Relaxed crystal structures

PtCdPb (F-43m), relaxed in r2SCAN:
{"group": "F-43m", "cell": {"a": 6.556}, "sites": [["Pt", "4a", 0, 0, 0], ["Cd", "4c", 0.25, 0.25, 0.25], ["Pb", "4d", 0.75, 0.75, 0.75]]}

SrPtPb (Pnma), relaxed in r2SCAN:
{"group": "Pnma", "cell": {"a": 7.716, "b": 4.815, "c": 8.335}, "sites": [["Sr", "4c", 0.0218, 0.25, 0.6868], ["Pb", "4c", 0.164, 0.25, 0.0741], ["Pt", "4c", 0.2868, 0.25, 0.3948]]}

RbPtTl (P63/mmc), no spin, relaxed in r2SCAN:
{"group": "P6_3/mmc", "cell": {"a": 4.693, "c": 10.279}, "sites": [["Rb", "2a", 0, 0, 0], ["Pt", "2c", "1/3", "2/3", 0.25], ["Tl", "2d", "1/3", "2/3", 0.75]]}

LaPtPb (P-62m), relaxed in r2SCAN:
{"group": "P-62m", "cell": {"a": 7.858, "c": 4.22}, "sites": [["La", "3f", 0.5893, 0, 0], ["Pb", "3g", 0.2531, 0, 0.5], ["Pt", "2d", "1/3", "2/3", 0.5], ["Pt", "1a", 0, 0, 0]]}

PtHgCd (Pmmm), relaxed in r2SCAN:
{"group": "Pmmm", "cell": {"a": 4.701, "b": 4.754, "c": 2.955}, "sites": [["Pt", "1a", 0, 0, 0], ["Cd", "1d", 0.5, 0, 0.5], ["Hg", "1g", 0, 0.5, 0.5]]}

RbPtTl (P4/nmm), relaxed in r2SCAN:
{"group": "P4/nmm", "origin": 2, "cell": {"a": 4.061, "c": 13.079}, "sites": [["Pt", "2a", 0.75, 0.25, 0], ["Tl", "2c", 0.25, 0.25, 0.1454], ["Rb", "2c", 0.25, 0.25, 0.6825]]}

RbPtTl (P21/m), relaxed in r2SCAN:
{"group": "P2_1/m", "cell": {"a": 5.184, "b": 4.481, "c": 8.5, "beta": 96.22}, "sites": [["Pt", "2e", 0.8499, 0.25, 0.9897], ["Tl", "2e", 0.3332, 0.25, 0.846], ["Rb", "2e", 0.2245, 0.25, 0.3301]]}

KPtTl (P21/m), no spin, relaxed in r2SCAN:
{"group": "P2_1/m", "cell": {"a": 5.051, "b": 4.502, "c": 7.969, "beta": 95.1}, "sites": [["Pt", "2e", 0.8438, 0.25, 0.9926], ["Tl", "2e", 0.326, 0.25, 0.8284], ["K", "2e", 0.2299, 0.25, 0.3296]]}

CsPtPb (P21/m), relaxed in PBEsol:
{"group": "P2_1/m", "cell": {"a": 5.311, "b": 4.55, "c": 8.613, "beta": 97.03}, "sites": [["Pt", "2e", 0.8495, 0.25, 0.9973], ["Pb", "2e", 0.3323, 0.25, 0.8705], ["Cs", "2e", 0.231, 0.25, 0.3296]]}

CsPtTl (P21/m), no spin, relaxed in r2SCAN:
{"group": "P2_1/m", "cell": {"a": 5.231, "b": 4.532, "c": 9.047, "beta": 97.56}, "sites": [["Pt", "2e", 0.8558, 0.25, 0.9955], ["Tl", "2e", 0.3345, 0.25, 0.859], ["Cs", "2e", 0.2283, 0.25, 0.3272]]}

LaPtAu (Pnma), relaxed in PBEsol:
{"group": "Pnma", "cell": {"a": 7.261, "b": 4.152, "c": 8.659}, "sites": [["La", "4c", 0.0549, 0.25, 0.6901], ["Au", "4c", 0.1276, 0.25, 0.0636], ["Pt", "4c", 0.2346, 0.25, 0.3749]]}

KPtTl (Pnma), relaxed in r2SCAN:
{"group": "Pnma", "cell": {"a": 8.161, "b": 4.803, "c": 7.997}, "sites": [["K", "4c", 0.0107, 0.25, 0.6686], ["Tl", "4c", 0.1584, 0.25, 0.0804], ["Pt", "4c", 0.3126, 0.25, 0.393]]}

KPtTl (Pnma), relaxed in r2SCAN:
{"group": "Pnma", "cell": {"a": 15.859, "b": 4.483, "c": 5.083}, "sites": [["Pt", "4c", 0.9953, 0.25, 0.8463], ["Tl", "4c", 0.9148, 0.25, 0.3527], ["K", "4c", 0.1653, 0.25, 0.1789]]}
